Relaxed structures: amorphous C72Si28 at 2.486 g/cm³

A learned potential made each cell by melting and quenching, and DFT then relaxed it at 0 K.

A cell of the glass, at a fixed density (C72Si28), relaxed in r2SCAN+rVV10:
100
Lattice="10.3319 0 0 0 10.3319 0 0 0 10.3319" pbc="T T T"
C 8.172 5.17 0.308
C 3.955 5.744 0.337
C 3.95 9.815 0.288
Si 5.625 7.853 0.447
Si 8.064 3.365 0.649
C 5.367 9.764 0.572
Si 5.776 3.205 0.687
C 2.613 6.005 0.75
C 1.642 10.291 0.651
Si 9.83 5.899 0.855
C 9.597 9.691 0.891
C 4.648 4.663 0.997
C 2.977 10.042 1.178
Si 8.347 8.385 1.394
C 0.565 9.969 1.505
C 1.955 5.199 1.773
C 0.611 4.871 1.852
Si 7.507 5.776 1.97
C 5.872 9.937 2.048
C 4.111 4.293 2.248
C 9.012 6.917 2.214
C 5.535 2.421 2.384
C 6.924 8.854 2.476
Si 5.855 7.234 2.573
C 3.352 9.918 2.578
C 2.83 4.594 2.694
C 0.926 9.696 2.859
Si 6.6 1.099 2.988
Si 8.535 2.399 3.025
C 4.621 3.175 3.038
C 4.688 9.816 3.014
Si 0.013 3.931 3.304
C 2.235 9.767 3.413
C 2.516 3.73 3.768
Si 7.617 4.448 3.88
Si 9.362 6.878 4.033
C 3.639 2.884 4.078
Si 7.744 9.12 4.123
Si 10.158 9.109 4.193
C 1.344 3.201 4.281
C 9.375 5.056 4.411
C 5.135 9.745 4.465
C 6.522 0.136 4.647
Si 6.265 6.369 4.721
C 3.18 1.849 4.86
C 2.418 9.589 4.9
C 1.694 1.959 4.974
C 7.807 7.478 4.991
Si 4.775 8.022 5.417
C 2.944 8.275 5.45
Si 3.892 0.333 5.532
C 0.736 1.029 5.491
Si 9.331 1.768 5.526
C 1.05 9.86 5.529
Si 9.586 4.115 5.966
Si 7.235 0.604 6.343
C 2.133 7.895 6.473
C 0.917 8.741 6.522
Si 8.397 7.851 6.753
C 10.159 8.151 7.052
C 5.502 3.083 7.163
C 4.147 3.449 7.271
C 4.636 0.637 7.406
C 5.893 1.647 7.363
C 6.213 4.295 7.381
Si 7.959 4.618 7.422
C 4.002 4.885 7.382
C 2.73 5.462 7.36
C 7.38 9.274 7.365
C 1.724 4.478 7.513
C 0.321 4.744 7.514
C 2.272 6.882 7.496
Si 5.699 8.334 7.548
C 5.313 5.369 7.645
C 3.175 2.6 7.768
C 8.451 6.348 7.848
C 3.416 1.25 8.019
C 1.959 3.201 8.035
Si 0.08 6.605 8.062
C 10.117 3.63 8.357
C 8.771 3.381 8.531
C 4.933 9.809 8.456
C 0.789 2.693 8.633
C 5.654 6.503 8.558
C 2.721 0.411 8.877
Si 3.011 7.662 9.025
Si 6.437 1.763 9.225
Si 7.612 9.481 9.221
C 3.599 9.574 9.192
C 0.493 1.496 9.33
C 8.381 2.197 9.259
Si 7.453 6.375 9.326
C 9.463 1.245 9.583
C 5.974 10.321 9.594
C 1.56 0.569 9.685
C 4.553 6.775 9.675
C 0.503 6.692 9.899
C 9.053 10.313 10.11
C 1.844 6.838 10.197
C 7.414 7.955 10.19

A cell of the glass, at a fixed density (C72Si28), relaxed in r2SCAN+rVV10:
100
Lattice="10.3319 0 0 0 10.3319 0 0 0 10.3319" pbc="T T T"
C 7.403 8.098 0.03
C 2.258 1.969 0.128
C 7.721 9.655 0.194
C 0.193 7.263 0.522
Si 8.668 6.796 0.65
Si 6.26 0.498 0.709
C 3.893 7.417 0.749
C 2.539 4.276 0.788
Si 5.836 5.057 0.841
C 1.076 2.342 0.863
Si 7.732 2.319 0.902
Si 5.81 7.38 0.888
C 0.996 3.843 1.018
C 7.514 4.211 1.02
C 0.292 10.16 1.279
C 0.211 1.399 1.58
C 0.784 7.045 1.784
Si 8.798 9.963 1.785
C 9.045 1.582 2.065
C 3.297 4.342 2.106
C 4.658 4.604 2.162
C 3.407 7.652 2.221
C 1.074 0.417 2.381
C 8.613 6.512 2.539
C 2.444 0.37 2.583
C 2.016 7.43 2.567
C 5.814 8.152 2.57
Si 0.249 4.414 2.689
C 3.663 0.224 2.768
Si 7.86 4.763 2.79
C 10.164 6.333 2.767
Si 5.431 10.112 2.766
Si 7.679 8.066 3.143
C 4.49 7.864 3.21
C 2.813 4.183 3.485
C 5.136 4.385 3.505
Si 9.235 2.482 3.696
C 6.451 4.134 3.923
C 1.543 4.353 3.955
C 1.571 7.363 3.96
C 0.413 6.611 4.109
C 4.011 4.038 4.297
C 4.544 8.203 4.783
C 6.603 3.146 4.966
C 7.554 8.213 5.016
Si 6.127 9.51 4.989
C 7.877 2.481 5.065
C 1.979 8.219 5.052
Si 9.813 0.827 5.271
C 4.151 3.141 5.324
C 1.04 4.649 5.323
C 0.204 5.798 5.345
C 3.283 8.756 5.401
C 9.91 9.289 5.37
C 8.976 8.269 5.479
C 5.448 2.586 5.588
C 1.003 9.105 5.603
C 3.134 2.203 5.754
C 4.87 7.121 5.891
C 3.837 0.962 6.005
C 8.256 1.523 5.99
Si 6.607 6.908 6.045
C 3.075 10.088 5.967
C 5.187 1.239 6.116
C 1.818 2.371 6.062
C 1.714 10.216 6.112
C 1.203 3.671 6.319
C 1.061 1.142 6.438
Si 9.532 6.752 6.549
C 6.167 0.248 6.588
Si 3.387 7.389 7.048
C 7.426 1.016 7.138
C 7.75 6.368 7.388
C 0.649 3.786 7.615
C 0.319 1.22 7.683
Si 9.98 8.457 8.148
C 0.067 2.521 8.168
Si 5.791 9.573 8.214
Si 6.912 2.537 8.311
C 10.222 0.012 8.423
C 0.523 4.975 8.385
Si 7.258 4.943 8.548
Si 1.632 6.485 8.485
Si 7.634 8.049 8.469
Si 8.393 0.274 8.856
Si 4.918 4.893 9.044
C 5.225 2.122 9.11
C 9.53 2.772 9.216
Si 3.895 8.533 9.232
C 5.093 0.673 9.491
C 8.362 2.012 9.537
C 4.337 3.131 9.49
C 3.702 0.062 9.593
C 0.734 7.937 9.624
Si 10.023 4.399 9.92
Si 1.008 9.806 9.934
C 2.508 0.602 9.959
Si 3.121 5.926 10.172
C 3.113 3.066 10.275
C 8.284 5.079 10.264

A cell of the glass, at a fixed density (C72Si28), relaxed in r2SCAN+rVV10:
100
Lattice="10.3319 0 0 0 10.3319 0 0 0 10.3319" pbc="T T T"
C 3.233 6.737 0.098
Si 0.513 0.591 0.173
C 8.554 4.736 0.229
Si 8.738 9.245 0.234
C 4.681 0.311 0.312
C 8.041 7.522 0.429
Si 7.701 0.985 0.62
C 3.493 0.775 0.723
C 5.159 7.78 0.802
C 4.364 6.6 1.016
C 0.169 2.494 1.121
C 1.644 2.901 1.205
Si 1.791 4.778 1.393
C 8.98 5.414 1.376
C 8.875 6.861 1.407
C 9.956 8.992 1.62
Si 5.91 10.278 1.604
C 5.926 8.449 1.715
C 0.547 10.03 1.796
C 4.576 5.487 1.92
C 3.482 4.636 2.077
C 9.716 7.733 2.24
Si 3.008 0.77 2.54
C 9.951 2.572 2.524
C 2.395 2.54 2.572
C 3.622 3.361 2.623
C 5.799 5.057 2.598
Si 8.304 1.768 2.657
Si 9.87 4.471 2.741
C 4.892 2.82 2.934
C 1.291 0.038 3.029
C 5.991 3.685 2.985
C 6.654 5.994 3.217
Si 6.133 7.748 3.351
Si 5.12 1.041 3.548
C 7.285 3.173 3.617
Si 0.992 1.97 3.703
C 7.699 5.633 4.036
Si 10.299 8.041 3.954
C 8.292 4.281 4.084
Si 8.415 10.066 4.113
C 1.063 9.492 4.151
C 7.322 8.557 4.522
C 1.009 6.882 4.875
C 2.4 7.103 4.955
Si 6.846 1.922 5.051
C 2.951 8.389 5.125
Si 8.241 6.937 5.198
C 3.213 5.961 5.255
Si 4.773 8.074 5.264
C 1.895 9.392 5.384
C 2.672 4.674 5.471
C 0.497 5.766 5.489
C 8.292 0.788 5.622
C 1.251 4.597 5.65
C 0.954 2.068 5.687
C 4.515 6.25 5.667
C 3.576 3.606 5.767
Si 8.996 4.054 5.856
C 6.465 8.692 5.876
C 4.915 3.87 6.138
C 0.435 3.451 6.152
C 5.313 5.248 6.247
C 9.479 5.854 6.159
Si 2.743 2.121 6.467
Si 10.289 0.682 6.583
C 5.881 2.751 6.557
C 1.525 9.772 6.65
C 7.164 7.538 6.703
Si 7.562 9.966 6.917
C 4.099 0.956 6.951
C 5.39 1.462 7.163
C 8.229 8.276 7.34
Si 7.467 3.364 7.461
C 9.789 6.371 7.538
Si 6.297 6.107 7.555
C 3.755 10.155 7.748
C 9.414 7.732 7.848
C 2.556 9.488 7.774
C 6.342 0.616 7.987
C 9.356 0.473 8.143
Si 0.665 3.852 8.18
C 7.31 4.874 8.399
C 0.304 5.684 8.402
Si 2.89 3.358 8.495
C 10.331 8.497 8.627
Si 7.941 1.524 8.702
C 2.471 8.428 8.814
C 1.186 7.838 8.998
Si 5.102 9.953 9.001
C 6.021 7.064 9.178
C 9.908 9.836 9.164
C 1.112 6.445 9.309
C 3.532 7.787 9.478
C 7.711 5.385 9.608
C 5.03 8.128 9.634
C 7.213 6.755 9.878
Si 9.49 3.208 10.009
Si 2.357 1.848 10.085
C 2.025 5.991 10.324
